Relaxed crystal structures

Mo2CCl2 (P-3m1), relaxed in r2SCAN+rVV10:
{"group": "P-3m1", "cell": {"a": 3.364, "c": 8.397}, "sites": [["C", "1a", 0, 0, 0], ["Mo", "2d", "1/3", "2/3", 0.1112], ["Cl", "2d", "2/3", "1/3", 0.3189]]}

WMoTe4 (Pmmn), relaxed in r2SCAN+rVV10:
{"group": "Pmmn", "origin": 1, "cell": {"a": 3.542, "b": 14.192, "c": 6.134}, "sites": [["Mo", "2a", 0, 0, 0.0824], ["W", "2b", 0, 0.5, 0.4158], ["Te", "4e", 0, 0.1264, 0.4163], ["Te", "4e", 0, 0.3733, 0.0831]]}

TaMoTe3I (Pmna), relaxed in r2SCAN+rVV10:
{"group": "Pmna", "cell": {"a": 7.189, "b": 6.258, "c": 14.272}, "sites": [["Mo", "4h", 0, 0.8301, 0.2507], ["Ta", "4g", 0.25, 0.3387, 0.25], ["I", "4h", 0, 0.1631, 0.3789], ["Te", "4h", 0, 0.162, 0.1238], ["Te", "8i", 0.2522, 0.6697, 0.3764]]}

ZrMo3Te6I2 (P63/mmc), relaxed in r2SCAN+rVV10:
{"group": "P6_3/mmc", "cell": {"a": 7.269, "c": 14.222}, "sites": [["Zr", "2d", "2/3", "1/3", 0.25], ["Mo", "6h", 0.1614, 0.3228, 0.25], ["I", "4f", "1/3", "2/3", 0.3722], ["Te", "12k", 0.839, 0.678, 0.3794]]}

ZrMo3Te6I2 (Cmcm), relaxed in r2SCAN+rVV10:
{"group": "Cmcm", "cell": {"a": 7.301, "b": 12.467, "c": 14.31}, "sites": [["Zr", "4c", 0, 0.6636, 0.25], ["Mo", "4c", 0, 0.1697, 0.25], ["Mo", "8g", 0.2575, 0.4222, 0.25], ["Te", "8f", 0, 0.3401, 0.3698], ["I", "8f", 0, 0.8382, 0.3801], ["Te", "16h", 0.2398, 0.0839, 0.3791]]}

TaMoTe3I (Pmmn), relaxed in r2SCAN+rVV10:
{"group": "Pmmn", "origin": 1, "cell": {"a": 3.595, "b": 14.26, "c": 12.447}, "sites": [["Ta", "2a", 0, 0, 0.0384], ["Ta", "2b", 0, 0.5, 0.7011], ["Mo", "2a", 0, 0, 0.5405], ["Mo", "2b", 0, 0.5, 0.2116], ["I", "4e", 0, 0.13, 0.2089], ["Te", "4e", 0, 0.3721, 0.5368], ["Te", "4e", 0, 0.1241, 0.7068], ["Te", "4e", 0, 0.3722, 0.0471]]}

MoPo2 (P63/mmc), relaxed in r2SCAN+rVV10:
{"group": "P6_3/mmc", "cell": {"a": 3.65, "c": 14.492}, "sites": [["Mo", "2c", "1/3", "2/3", 0.25], ["Po", "4f", "1/3", "2/3", 0.6216]]}

TaMo2Te5I (Pmmn), relaxed in r2SCAN+rVV10:
{"group": "Pmmn", "origin": 1, "cell": {"a": 3.579, "b": 14.234, "c": 18.577}, "sites": [["Ta", "2a", 0, 0, 0.0256], ["Ta", "2b", 0, 0.5, 0.7999], ["Mo", "2a", 0, 0, 0.3623], ["Mo", "2b", 0, 0.5, 0.4721], ["Mo", "2a", 0, 0, 0.6923], ["Mo", "2b", 0, 0.5, 0.1423], ["I", "4e", 0, 0.1304, 0.1397], ["Te", "4e", 0, 0.3717, 0.6898], ["Te", "4e", 0, 0.1253, 0.4732], ["Te", "4e", 0, 0.3742, 0.362], ["Te", "4e", 0, 0.1249, 0.803], ["Te", "4e", 0, 0.3719, 0.0321]]}

TaMo2Te5I (Pmmn), relaxed in r2SCAN:
{"group": "Pmmn", "origin": 1, "cell": {"a": 3.602, "b": 14.762, "c": 18.695}, "sites": [["Ta", "2a", 0, 0, 0.0252], ["Ta", "2b", 0, 0.5, 0.7997], ["Mo", "2a", 0, 0, 0.3623], ["Mo", "2b", 0, 0.5, 0.4721], ["Mo", "2a", 0, 0, 0.6922], ["Mo", "2b", 0, 0.5, 0.1426], ["I", "4e", 0, 0.1255, 0.1396], ["Te", "4e", 0, 0.3766, 0.6898], ["Te", "4e", 0, 0.1204, 0.4732], ["Te", "4e", 0, 0.379, 0.3621], ["Te", "4e", 0, 0.1202, 0.8028], ["Te", "4e", 0, 0.3768, 0.0324]]}

NbMo2Te5I (Pmmn), relaxed in r2SCAN:
{"group": "Pmmn", "origin": 1, "cell": {"a": 3.609, "b": 14.767, "c": 18.732}, "sites": [["Nb", "2a", 0, 0, 0.0249], ["Nb", "2b", 0, 0.5, 0.8005], ["Mo", "2a", 0, 0, 0.3633], ["Mo", "2b", 0, 0.5, 0.4714], ["Mo", "2a", 0, 0, 0.6924], ["Mo", "2b", 0, 0.5, 0.1426], ["I", "4e", 0, 0.1262, 0.1395], ["Te", "4e", 0, 0.3775, 0.6891], ["Te", "4e", 0, 0.1204, 0.474], ["Te", "4e", 0, 0.3791, 0.3617], ["Te", "4e", 0, 0.12, 0.8028], ["Te", "4e", 0, 0.3767, 0.033]]}

NbMoTe3I (Pmmn), relaxed in r2SCAN+rVV10:
{"group": "Pmmn", "origin": 1, "cell": {"a": 3.607, "b": 14.264, "c": 12.484}, "sites": [["Nb", "2a", 0, 0, 0.0383], ["Nb", "2b", 0, 0.5, 0.7021], ["Mo", "2a", 0, 0, 0.5416], ["Mo", "2b", 0, 0.5, 0.2109], ["I", "4e", 0, 0.1306, 0.209], ["Te", "4e", 0, 0.3729, 0.5359], ["Te", "4e", 0, 0.124, 0.7075], ["Te", "4e", 0, 0.3721, 0.0476]]}

Mo3(OH)I5 (C2/c), relaxed in r2SCAN:
{"group": "C2/c", "cell": {"a": 15.311, "b": 12.531, "c": 13.222, "beta": 100.67}, "sites": [["Mo", "8f", 0.3733, 0.2712, 0.0226], ["Mo", "8f", 0.2354, 0.3814, 0.0629], ["Mo", "8f", 0.2611, 0.1816, 0.129], ["I", "8f", 0.3738, 0.3411, 0.2253], ["I", "8f", 0.4073, 0.0601, 0.0944], ["I", "8f", 0.3828, 0.2047, 0.8194], ["I", "8f", 0.3521, 0.4846, 0.9551], ["I", "8f", 0.2106, 0.593, 0.1555], ["O", "8f", 0.5034, 0.2996, 0.0463], ["H", "8f", 0.5415, 0.2382, 0.0472]]}

NbMoTe3I (C2/m), relaxed in r2SCAN+rVV10:
{"group": "C2/m", "cell": {"a": 14.719, "b": 3.612, "c": 12.912, "beta": 106.68}, "sites": [["Nb", "4i", 0.2497, 0, 0.8344], ["Mo", "4i", 0.2644, 0, 0.3475], ["I", "4i", 0.3606, 0, 0.0732], ["Te", "4i", 0.8892, 0, 0.8296], ["Te", "4i", 0.3459, 0, 0.573], ["Te", "4i", 0.9035, 0, 0.3476]]}

NbMoTe3I (C2/m), relaxed in r2SCAN+rVV10:
{"group": "C2/m", "cell": {"a": 14.779, "b": 3.563, "c": 12.87, "beta": 101.89}, "sites": [["Nb", "4i", 0.2543, 0, 0.0942], ["Mo", "4i", 0.2564, 0, 0.5908], ["I", "4i", 0.3596, 0, 0.8108], ["Te", "4i", 0.8947, 0, 0.0774], ["Te", "4i", 0.3523, 0, 0.3137], ["Te", "4i", 0.8895, 0, 0.5706]]}
